Relaxed structures: AuCr on amorphous HfO2

The learned potential PET-MAD made the oxide and the electrode by melting and quenching. DFT then relaxed the atoms toward forces of 0.1 eV/Å.

A periodic stack of oxide and electrode (Au42Cr42Hf42O84), relaxed in r2SCAN:
210
Lattice="10.5 0 0 0 10.5 0 0 0 27.4886" pbc="T T T"
Hf 2.588 5.042 0.016
Hf 1.671 1.492 0.227
Hf 0.197 8.744 0.417
Hf 8.175 1.376 0.628
O 10.169 2.222 0.625
O 8.302 5.234 0.611
O 6.202 2.282 0.916
O 1.578 10.114 1.094
O 9.307 10.151 1.122
O 0.588 4.675 1.335
O 9.316 7.538 1.294
O 6.788 10.317 1.515
O 6.943 7.407 1.629
O 4.223 9.51 1.712
O 1.339 7.684 1.778
O 6.08 4.759 1.907
O 2.953 5.498 1.909
O 1.735 2.234 2.173
O 8.285 2.766 2.223
Hf 8.251 8.934 2.416
Hf 7.776 5.751 2.515
Hf 10.287 3.135 2.551
Hf 2.521 9.079 2.752
O 4.428 1.531 2.879
Hf 6.066 2.989 2.91
Hf 1.341 5.888 2.946
Hf 5.524 10.359 3.163
O 9.707 5.064 3.278
O 1.874 0.137 3.846
Hf 2.767 2.269 3.872
O 9.531 9.623 3.867
O 1.574 3.981 4.015
O 8.364 7.157 3.996
O 6.93 9.22 4.031
O 6.739 1.461 4.115
O 9.831 2.009 4.223
O 7.372 4.409 4.225
O 2.051 7.5 4.174
O 4.208 9.232 4.219
O 4.552 3.498 4.313
Hf 0.245 0.357 5.046
Hf 8.966 5.535 5.231
Hf 8.079 2.216 5.414
O 0.527 5.791 5.428
O 5.289 6.239 5.373
O 1.629 1.949 5.622
Hf 8.345 8.868 5.564
Hf 4.941 8.114 5.716
Hf 5.078 4.409 6.023
O 8.734 0.438 6.051
O 0.205 9.063 6.086
O 9.386 3.755 6.225
Hf 1.238 3.916 6.2
Hf 1.436 7.525 6.16
O 6.696 3.232 6.548
O 3.154 4.184 6.469
O 8.768 7.071 6.525
O 6.568 8.854 6.529
O 3.256 8.076 6.692
Cr 7.953 4.351 7.798
Cr 7.93 6.077 7.946
Au 1.009 0.455 8.504
Au 1.389 5.756 8.469
Au 10.118 2.747 8.884
Au 7.038 8.484 8.921
Au 8.672 0.321 8.978
Au 5.684 5.561 9.001
Au 2.163 8.387 8.956
Au 9.727 8.063 9.48
Au 5.956 0.498 9.584
Au 4.628 3.075 9.655
Cr 2.008 3.497 9.79
Au 9.592 5.246 9.934
Au 7.43 2.887 10.009
Au 3.271 0.219 10.114
Au 4.662 8.076 10.216
Au 3.412 5.676 10.64
Cr 0.905 9.649 10.899
Cr 0.941 1.461 10.982
Cr 1.137 6.967 11.085
Cr 9.294 9.975 11.329
Cr 1.254 4.375 11.45
Cr 2.819 2.34 11.547
Au 7.241 7.988 11.561
Au 9.486 3.029 11.919
Au 7.614 5.162 11.888
Cr 9.71 7.037 12.05
Au 5.008 10.038 12.216
Au 5.726 3.236 12.276
Au 7.5 1.107 12.449
Cr 5.182 6.48 12.546
Cr 3.01 8.096 12.473
Cr 10.308 0.705 12.91
Cr 0.433 8.672 12.861
Cr 2.119 0.007 13.032
Cr 1.369 2.709 13.148
Cr 1.773 6.554 13.155
Au 3.43 4.552 13.298
Cr 8.492 9.319 13.499
Au 4.048 1.689 13.787
Au 10.184 4.913 13.846
Cr 6.088 8.147 13.933
Cr 7.874 6.699 13.99
Cr 6.089 5.245 14.178
Cr 4.187 6.947 14.525
Cr 10.061 7.487 14.592
Cr 6.145 10.365 14.602
Cr 3.924 9.502 14.651
Cr 1.963 8.434 14.945
Cr 8.31 0.464 14.965
Cr 1.885 0.814 15.034
Au 6.361 2.528 15.01
Cr 0.107 9.991 15.011
Au 10.153 2.3 15.24
Au 2.194 3.431 15.581
Au 8.179 4.364 15.672
Cr 8.133 8.822 15.725
Au 1.392 6.041 15.971
Cr 6.479 6.696 16.004
Au 4.525 4.901 16.256
Cr 5.472 8.698 16.337
Au 4.311 1.059 16.493
Cr 8.956 6.653 16.541
Cr 2.437 9.682 16.639
Cr 3.497 7.639 16.741
Cr 0.028 8.414 16.959
Cr 9.58 10.201 17.117
Au 6.986 0.134 17.456
Cr 7.895 7.882 17.76
Au 8.908 2.269 17.886
Au 6.14 2.789 17.86
Cr 3.36 3.167 17.983
Au 0.74 3.718 18.071
Au 1.119 0.898 18.375
Au 5.39 6.933 18.463
Au 7.615 5.122 18.57
Au 2.754 5.718 18.634
Au 4.359 9.663 18.597
Au 10.323 6.31 18.673
Au 1.773 8.487 18.878
Cr 3.716 1.932 19.027
Cr 5.166 4.489 19.8
Cr 4.476 5.772 20.659
O 2.878 2.043 20.809
O 9.453 4.172 20.996
O 0.953 6.307 21.127
O 8.964 8.456 21.094
Hf 2.159 0.19 21.212
O 7.768 1.758 21.336
O 5.461 3.083 21.378
Hf 7.612 3.84 21.382
O 0.216 10.253 21.431
O 5.522 7.357 21.498
O 2.411 8.684 21.516
O 4.293 10.48 21.532
O 6.85 9.759 21.686
Hf 0.329 8.081 21.815
Hf 8.797 0.101 22.056
Hf 5.948 1.067 22.125
O 3.475 5.137 22.239
Hf 3.521 3.135 22.341
Hf 0.189 4.977 22.269
O 7.221 5.685 22.313
Hf 7.527 7.757 22.317
Hf 4.361 8.647 22.331
O 1.335 3.259 22.64
O 9.562 6.676 22.983
O 2.139 0.495 23.303
O 8.027 3.674 23.422
O 9.732 1.303 23.531
O 4.666 1.865 23.536
O 8.598 9.217 23.538
O 7.224 0.876 23.725
O 0.745 8.499 23.754
O 3.339 7.793 23.95
O 1.112 5.677 24.046
O 5.496 9.151 23.972
Hf 0.925 2.002 24.192
Hf 3.086 5.606 24.2
O 5.127 5.84 24.186
Hf 7.075 5.322 24.342
O 3.139 3.553 24.484
O 7.135 7.41 24.461
Hf 8.261 2.274 24.888
Hf 2.14 9.447 24.886
Hf 10.362 7.029 25.029
Hf 7.34 9.707 25.036
O 10.126 3.164 25.23
O 6.309 3.482 25.312
Hf 5.035 7.541 25.396
Hf 4.576 2.415 25.568
O 8.801 5.657 25.612
O 1.321 0.672 25.79
O 5.819 0.77 25.922
O 8.392 0.593 26.144
O 3.41 6.299 26.131
O 9.113 8.325 26.244
O 1.153 8.352 26.188
O 3.797 9.147 26.159
O 6.242 6.013 26.503
O 0.686 5.873 26.605
O 6.349 8.691 26.659
O 8.147 3.088 26.844
O 1.663 3.363 26.873
Hf 10.03 4.255 26.984
O 3.627 1.285 27.131
O 4.365 3.924 27.066
Hf 7.815 7.12 27.207
Hf 6.394 4.145 27.448
Hf 4.944 10.217 27.386

A periodic stack of oxide and electrode (Au42Cr42Hf42O84), relaxed in r2SCAN:
210
Lattice="10.5 0 0 0 10.5 0 0 0 27.0985" pbc="T T T"
O 10.285 0.609 0.231
O 7.528 1.367 0.197
O 6.821 5.343 0.211
Hf 3.568 2.203 0.448
O 4.605 3.984 0.368
O 2.213 6.255 0.491
Hf 6.093 0.169 0.912
Hf 6.944 3.263 0.868
O 8.9 3.913 0.935
Hf 6.412 7.326 1.006
O 2.111 8.8 1.117
O 4.885 8.988 1.07
O 7.582 9.207 1.248
O 4.545 6.56 1.324
O 10.415 5.88 1.363
O 10.194 8.57 1.557
O 2.804 0.819 1.716
O 5.361 1.995 1.724
Hf 0.515 3.991 1.801
Hf 0.791 10.359 1.794
O 2.61 3.405 1.986
O 8.063 6.612 2.01
Hf 1.175 7.24 2.203
Hf 4.169 4.832 2.323
O 6.17 4.503 2.426
O 0.524 1.993 2.52
O 7.692 2.556 2.836
O 9.392 10.491 2.884
O 6.114 0.021 2.984
Hf 8.593 8.521 2.98
Hf 4.529 9.146 3.234
O 1.532 5.337 3.286
O 6.153 7.948 3.308
O 2.91 7.797 3.439
Hf 2.575 1.787 3.547
Hf 7.836 4.84 3.534
O 9.747 3.948 3.734
O 1.556 10.39 3.746
Hf 9.335 1.735 3.798
Hf 5.985 1.875 3.906
O 4.197 3.129 3.928
O 10.371 7.848 3.991
O 4.416 5.643 4.086
O 4.091 0.51 4.278
O 8.01 6.501 4.631
O 6.672 3.994 4.92
O 8.15 9.018 4.891
O 7.686 1.269 5.016
O 1.433 2.579 5.091
Hf 1.035 4.545 5.111
Hf 3.365 6.93 5.277
O 4.526 8.681 5.318
O 10.122 0.76 5.492
Hf 1.042 9.497 5.481
Hf 6.517 7.796 5.612
Hf 4.839 4.205 5.696
O 2.81 4.998 5.907
Hf 9.509 7.198 5.943
O 1.606 7.62 5.933
O 5.186 2.047 5.967
O 10.221 5.399 6.233
O 5.219 6.296 6.256
Hf 4.575 0.199 6.386
Hf 8.349 10.429 6.387
O 2.536 10.319 6.548
O 6.387 9.808 6.564
O 9.973 9.079 6.707
Cr 0.534 1.852 6.896
O 7.853 7.421 7.021
Cr 1.666 0.998 7.85
Au 8.891 1.811 8.431
Au 1.858 3.502 8.493
Au 4.707 4.079 8.574
Au 5.319 6.743 8.599
Au 4.163 1.458 8.923
Au 4.458 9.28 9.263
Au 0.109 5.477 9.487
Au 6.761 0.498 9.634
Au 2.793 5.851 9.591
Au 9.698 8.025 9.709
Au 0.135 0.132 9.833
Au 7.909 5.693 9.829
Au 6.873 3.206 10.028
Au 1.916 8.383 10.066
Au 7.059 8.287 10.26
Au 10.342 2.942 10.567
Au 2.659 0.393 11.189
Au 2.569 3.233 11.241
Au 4.787 7.151 11.254
Cr 8.524 10.045 11.506
Au 5.001 4.46 11.831
Cr 5.635 9.983 11.889
Cr 7.635 1.635 11.997
Cr 8.474 4.135 12.043
Cr 4.998 1.805 12.126
Cr 0.102 8.857 12.072
Cr 2.471 5.763 12.248
Au 10.34 6.175 12.257
Cr 0.153 1.131 12.45
Cr 3.013 8.596 12.479
Cr 6.993 6.093 12.558
Cr 7.97 8.37 12.895
Cr 0.343 3.512 13.228
Cr 2.481 1.796 13.415
Cr 6.895 3.408 13.423
Cr 3.997 10.347 13.501
Cr 6.736 0.498 13.589
Cr 1.337 9.905 13.613
Cr 9.209 10.465 13.641
Cr 3.092 4.373 13.684
Cr 4.425 6.588 13.744
Cr 1.897 7.317 13.79
Cr 5.591 8.55 13.752
Cr 8.815 2.383 14.053
Cr 8.852 5 14.071
Cr 9.9 8.082 14.078
Cr 4.668 2.225 14.154
Cr 7.17 6.549 14.491
Cr 0.681 5.274 14.707
Cr 0.446 1.47 14.874
Cr 3.179 8.621 15.142
Au 5.334 4.576 15.242
Cr 2.602 0.849 15.354
Cr 2.016 3.409 15.386
Au 7.764 9.066 15.494
Cr 0.028 9.924 15.591
Cr 6.622 2.145 15.667
Cr 5.204 7.583 15.708
Au 5.16 10.357 15.831
Cr 8.656 1.255 15.946
Cr 10.173 3.602 15.905
Cr 7.834 4.002 15.901
Au 3.04 5.932 15.851
Cr 9.326 5.991 16.311
Au 0.856 7.565 16.295
Au 4.112 2.364 16.934
Au 6.647 5.977 17.367
Au 1.935 9.783 17.539
Au 1.315 1.99 17.615
Au 1.269 4.827 17.722
Au 6.977 0.651 17.959
Cr 9.045 5.011 17.982
Au 3.707 7.617 18.046
Au 8.945 7.845 18.055
Au 6.309 8.503 18.149
Au 9.162 2.498 18.197
Au 6.468 3.359 18.199
Au 4.1 4.843 18.188
Au 9.741 10.388 18.177
Au 4.357 10.483 18.57
Au 0.995 7.283 19.126
O 9.47 5.373 19.668
Au 2.743 8.897 20.3
O 3.164 1.378 20.455
O 6.804 5.429 20.594
Hf 8.416 6.563 20.885
O 7.915 8.447 20.878
Hf 1.764 2.648 21.037
O 5.931 0.084 21.222
O 2.223 4.57 21.261
O 10.461 2.241 21.519
Hf 1.538 6.449 21.842
Hf 4.535 1.237 21.898
O 4.961 3.309 21.923
Hf 6.571 4.493 22.242
O 10.061 6.235 22.194
Hf 7.341 9.651 22.292
O 9.374 10.357 22.367
O 3.475 6.455 22.541
O 8.313 3.642 22.687
O 3.453 10.095 22.829
O 2.655 2.434 22.864
O 7.694 6.218 22.866
Hf 9.262 1.796 23.046
Hf 3.445 4.379 23.116
O 1.486 8.151 23.073
O 7.303 1.145 23.217
O 5.769 8.413 23.367
Hf 3.68 8.188 23.611
O 1.438 5.159 23.671
O 5.372 5.128 23.776
Hf 9.473 5.071 23.809
Hf 10.482 9.318 23.775
O 8.452 8.626 23.908
O 4.888 1.431 24.001
O 0.949 0.599 24.225
O 10.104 3.176 24.418
Hf 3.158 0.633 24.617
Hf 7.098 7.366 24.594
O 8.978 0.895 25.115
O 7.917 5.458 25.12
Hf 6.635 1.266 25.153
O 3.434 4.193 25.181
O 2.94 6.92 25.22
O 3.443 9.322 25.386
O 10.306 5.834 25.584
Hf 1.759 5.334 25.747
O 10.362 8.921 25.669
Hf 0.269 1.867 25.822
O 6.541 3.204 25.809
Hf 5.412 4.895 25.793
O 6.828 9.88 25.89
O 5.48 7.066 26.011
O 2.267 1.622 26.129
O 4.823 1.008 26.495
O 8.048 7.623 26.522
Hf 8.807 9.707 26.582
O 0.925 3.639 26.909
Hf 3.449 7.836 27.003
Hf 8.873 5.809 27.081

A periodic stack of oxide and electrode (Au42Cr42Hf42O84), relaxed in r2SCAN:
210
Lattice="10.5 0 0 0 10.5 0 0 0 26.7062" pbc="T T T"
O 2.886 7.552 0.543
O 9.331 0.585 0.646
Hf 1.187 0.79 0.565
Hf 4.934 5.458 0.626
Hf 7.986 3.563 0.68
O 9.323 7.157 0.669
O 7.416 9.001 0.711
Hf 3.931 2.647 1.029
O 7.098 5.354 0.97
O 5.657 1.206 1.113
Hf 0.911 7.04 1.137
O 0.425 9.129 1.179
O 1.876 2.788 1.439
O 5.432 7.218 1.643
O 9.702 3.066 1.722
O 0.814 5.145 1.716
Hf 7.493 7.217 1.722
O 2.609 10.197 1.695
Hf 4.107 8.866 1.782
O 4.381 4.421 2.226
O 0.651 0.971 2.555
Hf 9.152 1.169 2.606
O 7.47 2.614 2.574
O 4.074 2.071 2.983
Hf 0.694 3.599 3.133
O 7.604 0.032 3.158
Hf 5.933 1.279 3.211
O 4.967 9.94 3.187
O 0.708 7.551 3.316
O 8.424 7.883 3.346
Hf 1.222 9.658 3.285
O 3.129 8.22 3.534
O 2.179 5 3.842
O 7.064 5.539 3.815
O 9.703 4.848 4.024
Hf 3.823 3.787 4.193
O 9.612 2.379 4.292
O 9.907 10.179 4.318
O 1.993 2.681 4.478
O 5.911 2.957 4.603
Hf 7.922 3.721 4.556
Hf 9.733 6.722 4.566
Hf 2.52 6.742 4.784
Hf 7.679 9.273 4.822
O 2.391 10.414 4.753
O 5.935 8.194 5.043
O 4.365 5.643 5.074
Hf 4.283 9.479 5.149
O 6.087 0.324 5.178
Hf 6.271 6.255 5.477
O 0.799 6.696 5.769
O 8.313 7.412 5.869
Hf 9.472 1.08 5.966
Hf 2.448 1.508 6.032
O 7.807 2.249 6.092
O 3.965 2.924 6.13
O 7.63 4.862 6.199
O 3.296 8.026 6.219
Hf 5.715 1.875 6.485
O 8.392 10.042 6.46
O 4.126 0.426 6.593
O 0.689 1.395 6.818
Cr 8.382 7.075 7.86
Cr 8.066 5.426 8.003
Cr 3.079 7.468 8.134
Au 0.511 6.139 8.171
Au 5.712 6.742 8.34
Au 5.898 3.898 8.829
Au 6.863 1.297 9.137
Au 9.813 3.724 9.064
Au 9.712 1.04 9.254
Au 4.162 1.58 9.333
Au 10.06 8.805 9.28
Cr 2.09 7.868 9.415
Au 7.254 9.061 9.421
Au 4.531 9.309 9.486
Au 1.858 10.484 9.516
Au 1.7 2.75 9.866
Au 9.47 6.122 10.425
Au 4.051 6.492 10.537
Au 7.728 3.657 10.989
Au 6.813 6.452 11.006
Au 3.998 3.772 11.078
Au 1.579 5.28 11.333
Au 8.367 0.809 11.688
Cr 8.638 8.466 11.705
Au 5.754 1.831 12.113
Au 4.395 9.809 12.22
Au 2.254 1.38 12.311
Au 2.337 7.806 12.34
Cr 7.091 8.967 12.254
Au 0.203 9.942 12.397
Au 0.098 3.197 12.515
Au 10.274 6.737 13.007
Cr 5.115 7.306 13.014
Cr 5.883 4.664 13.059
Cr 3.855 5.524 13.097
Cr 8.48 4.853 13.204
Cr 8.067 2.694 13.531
Cr 3.752 3.149 13.623
Cr 7.405 6.753 13.6
Au 6.863 0.233 14.334
Cr 4.093 1.02 14.279
Cr 9.578 1.05 14.286
Au 2.151 9.676 14.298
Cr 5.784 2.727 14.584
Au 8.907 8.752 14.557
Au 1.744 4.524 14.706
Cr 0.975 1.948 14.855
Cr 9.673 3.654 14.989
Cr 5.855 6.633 14.99
Au 3.126 7.058 15.087
Cr 7.249 4.542 15.197
Au 4.819 9.095 15.202
Cr 4.539 4.822 15.51
Au 0.468 6.951 15.603
Cr 7.88 2.15 15.917
Cr 8.463 6.158 15.937
Cr 3.619 2.894 16.028
Cr 0.187 10.189 16.005
Cr 5.041 1.055 16.169
Cr 8.588 0.053 16.491
Au 2.482 0.597 16.672
Cr 10.061 2.13 16.754
Au 6.956 8.245 16.761
Cr 6.039 3.212 17.064
Cr 0.265 4.689 17.067
Cr 2.516 5.424 17.106
Cr 9.553 8.441 17.316
Cr 6.151 5.449 17.369
Cr 8.533 4.218 17.453
Au 1.776 8.432 17.693
Au 1.814 2.895 17.948
Au 4.24 7.169 18.008
Cr 0.038 0.399 18.184
Au 6.664 0.767 18.25
Cr 0.035 6.363 18.222
Au 4.253 9.861 18.244
Cr 4.38 2.187 18.256
Cr 4.144 4.486 18.255
Cr 8.698 9.381 18.76
Cr 6.926 3.915 18.931
Au 8.041 6.525 18.889
Cr 8.752 1.919 19.153
Cr 9.862 3.326 19.395
Au 6.345 8.619 19.497
O 0.971 0.283 19.929
Hf 1.876 4.924 20.029
O 4.072 1.903 20.137
O 3.859 4.872 20.12
O 0.552 6.577 20.116
Hf 1.009 8.785 20.357
O 9.459 9.01 20.53
O 1.255 3.053 20.734
Hf 5.476 5.939 20.726
O 6.45 3.668 20.814
O 8.084 1.25 20.881
Hf 2.376 1.265 21.04
Hf 5.919 1.604 21.129
O 9.573 4.309 21.142
O 4.801 7.767 21.229
Hf 9.278 6.738 21.523
O 2.452 9.598 21.593
O 7.3 5.849 21.878
Hf 8.337 9.936 21.947
O 6.264 10.194 21.958
O 2.056 5.094 22.141
O 0.391 7.958 22.215
Hf 7.91 3.89 22.349
O 4.128 0.95 22.364
Hf 4.444 9.337 22.387
O 8.029 8.03 22.629
Hf 0.599 3.672 22.711
O 4.839 5.65 22.725
O 6.689 2.312 22.917
O 1.73 1.843 22.956
O 9.649 5.551 23.239
O 9.88 10.452 23.156
O 9.396 2.756 23.431
Hf 6.521 6.716 23.688
Hf 0.942 9.054 23.79
Hf 3.164 5.296 23.863
O 5.283 8.381 23.942
O 4.099 3.323 24.143
O 7.075 4.626 24.116
O 2.437 7.255 24.12
O 2.987 9.775 24.224
Hf 3.301 1.425 24.289
O 1.486 4.178 24.453
Hf 6.021 2.998 24.712
O 5.293 1.042 24.923
Hf 9.472 1.298 24.877
O 10.18 8.068 24.951
Hf 9.465 6.13 25.184
O 7.671 6.993 25.242
O 8.106 10.228 25.169
O 4.733 6.266 25.342
Hf 3.783 8.084 25.368
O 0.479 10.34 25.475
O 7.692 2.193 25.833
O 0.383 2.265 25.953
O 0.858 6.1 26.078
O 9.367 4.429 26.221
Hf 6.411 0.091 26.334
O 2.958 1.441 26.279
Hf 9.299 9.13 26.528
Hf 1.104 4.09 26.594
O 3.185 4.429 26.619
O 4.824 9.352 26.599
O 5.643 3.588 26.678

A periodic stack of oxide and electrode (Au42Cr42Hf42O84), relaxed in r2SCAN:
210
Lattice="10.5 0 0 0 10.5 0 0 0 27.2484" pbc="T T T"
Hf 5.707 1.541 0.143
Hf 3.292 8.912 0.167
Hf 5.704 6.478 0.376
O 9.883 8.198 0.458
O 1.904 10.409 0.751
O 7.107 0.214 1.025
O 4.511 10.421 1.02
O 9.412 2.846 1.123
O 1.87 5.028 1.136
O 6.933 8.097 1.148
O 9.867 5.36 1.238
O 4.075 2.522 1.268
O 7.253 5.316 1.258
O 4.472 5.197 1.478
O 9.751 0.043 1.563
O 1.686 7.639 1.551
O 4.302 7.742 1.597
O 1.333 2.258 1.846
O 6.591 2.479 1.928
Hf 8.353 1.423 2.251
Hf 2.878 0.881 2.383
Hf 0.459 4.053 2.355
Hf 0.137 8.877 2.36
Hf 3.012 6.268 2.516
Hf 5.871 9.436 2.46
Hf 5.199 3.706 2.82
Hf 8.125 5.848 3.111
O 9.408 7.448 3.214
O 1.725 9.863 3.221
O 4.446 0.019 3.542
O 3.281 4.135 3.454
O 1.213 5.696 3.502
O 7.442 10.459 3.51
O 6.137 5.299 3.593
O 9.349 4.38 3.781
O 9.3 1.809 3.967
O 5.738 8.293 4.06
O 2.269 1.593 4.346
O 3.446 6.854 4.353
O 10.018 9.573 4.405
O 5.164 2.835 4.649
O 7.721 6.621 4.973
Hf 1.307 0.004 5.125
Hf 8.23 0.404 5.334
Hf 3.194 3.175 5.327
Hf 9.327 7.799 5.35
Hf 1.887 5.943 5.37
Hf 5.433 6.238 5.409
Hf 9.76 3.183 5.535
O 1.184 3.926 5.537
Hf 4.84 9.534 5.464
O 0.664 7.384 5.88
O 2.884 9.725 5.897
O 6.247 0.411 5.954
O 7.955 2.341 6.016
O 3.605 5.057 6.063
O 10.381 1.213 6.203
O 6.226 4.667 6.425
O 5.19 7.833 6.509
O 8.606 9.254 6.512
Hf 6.058 2.714 6.551
O 4.056 2.245 6.912
Au 8.717 5.303 7.184
Cr 10.095 0.755 8.13
Cr 9.415 9.707 8.263
Au 4.071 9.275 8.63
Cr 3.787 2.066 8.823
Au 9.387 3.26 8.877
Au 0.189 5.826 8.899
Au 7.494 0.764 9.09
Au 5.504 6.99 9.127
Au 1.856 0.258 9.268
Au 6.452 3.182 9.369
Au 2.74 6.887 9.534
Au 8.312 7.293 9.51
Au 1.653 3.565 9.588
Au 4.173 4.579 9.616
Cr 4.761 1.022 9.756
Au 0.449 8.316 9.996
Au 6.212 9.198 10.612
Au 0.144 1.654 10.922
Au 6.769 5.453 10.935
Au 8.897 9.797 11.106
Au 3.373 9.462 11.342
Au 8.426 3.299 11.566
Au 0.859 5.735 11.629
Cr 6.899 1.129 11.699
Au 3.036 1.979 11.686
Au 5.353 3.431 12.339
Au 3.714 5.944 12.255
Au 0.853 9.839 12.369
Cr 5.301 0.603 12.497
Cr 7.598 7.524 12.546
Cr 8.758 5.671 12.643
Cr 0.249 3.508 12.992
Au 5.077 8.317 13.136
Cr 9.387 1.233 13.31
Cr 7.428 9.864 13.33
Cr 9.442 8.166 13.445
Cr 6.026 5.796 13.555
Cr 1.385 1.726 13.681
Au 1.912 7.54 13.687
Cr 2.987 4.088 13.982
Cr 0.065 5.82 14.143
Cr 8.947 3.695 14.188
Au 3.119 10.125 14.172
Au 7.036 1.895 14.344
Cr 4.191 2.074 14.374
Cr 8.119 6.021 14.77
Cr 5.753 4.205 14.888
Cr 6.978 7.968 14.956
Cr 5.617 10.195 15.048
Cr 4.408 6.584 15.089
Cr 8.367 9.964 15.134
Au 0.446 10.082 15.146
Cr 9.738 1.985 15.283
Cr 0.954 3.802 15.25
Cr 9.732 7.564 15.489
Cr 2.326 1.878 15.606
Cr 1.792 5.718 15.771
Cr 3.584 4.216 15.978
Cr 5.277 1.725 16.251
Cr 7.827 3.88 16.308
Cr 5.969 5.968 16.335
Au 2.355 8.282 16.348
Cr 9.611 4.824 16.523
Cr 4.071 10.403 16.659
Cr 5.157 8.284 16.942
Cr 7.776 7.491 17.101
Cr 6.809 9.58 17.085
Au 8.038 1.393 17.274
Au 1.523 0.142 17.729
Au 0.081 2.469 17.723
Au 9.502 9.486 17.683
Au 0.235 6.964 17.819
Au 5.743 3.747 17.893
Au 3.8 6.197 17.855
Au 3.307 2.316 18.08
Au 1.661 4.584 18.155
Au 5.517 0.759 18.718
Cr 8.442 3.718 18.8
Au 3.564 8.925 18.859
Cr 8.96 5.353 19.066
Au 6.51 5.986 19.343
Cr 6.274 8.525 19.39
Cr 7.564 9.827 19.501
Hf 0.45 9.491 20.131
O 8.737 2.802 20.506
O 0.588 7.624 20.553
O 2.359 9.689 20.81
O 2.32 3.279 20.883
O 9.484 5.412 20.912
O 9.044 9.656 20.927
O 4.296 0.821 21.049
O 7.102 0.609 21.142
O 0.462 0.86 21.197
O 5.613 8.249 21.315
O 3.786 5.891 21.353
Hf 2.403 1.434 21.49
O 6.263 3.576 21.528
Hf 9.06 1.222 21.672
Hf 8.211 4.232 21.933
Hf 4.028 9.399 21.908
Hf 5.674 1.848 22.193
Hf 5.488 6.258 22.189
Hf 10.459 6.766 22.191
Hf 7.378 9.198 22.245
Hf 2.921 4.43 22.382
O 8.589 7.622 22.69
O 3.813 2.448 22.967
O 1.342 5.465 22.992
O 8.958 2.674 23.109
O 5.586 10.249 23.106
O 2.573 0.223 23.203
O 8.332 0.179 23.438
O 6.953 5.231 23.375
O 9.4 5.333 23.512
O 0.58 8.21 23.468
O 4.478 4.999 23.626
O 3.661 8.375 23.588
O 6.265 7.685 23.677
O 1.547 2.945 23.78
O 6.441 2.441 24.009
Hf 8.036 6.673 24.471
Hf 1.929 9.116 24.47
Hf 0.363 4.356 24.582
Hf 2.77 1.623 24.796
Hf 8.132 1.642 24.907
Hf 5.723 4.164 24.943
Hf 5.488 9.197 24.936
O 1.177 0.357 25.406
O 9.501 3.186 25.637
O 7.677 8.389 25.597
O 3.695 10.124 25.639
O 6.444 0.324 25.808
O 4.368 2.595 25.843
O 1.614 5.137 25.936
O 6.994 5.547 25.945
O 9.573 5.924 25.974
O 1.886 7.987 26.195
O 9.161 0.528 26.342
O 4.549 5.133 26.333
O 4.888 7.935 26.396
O 1.844 2.539 26.468
O 7.038 2.923 26.5
Hf 8.524 4.406 27.112
Hf 0.481 1.184 27.221
Hf 3.173 3.961 27.175
Hf 0.676 6.546 27.188
Hf 8.272 9.328 27.208
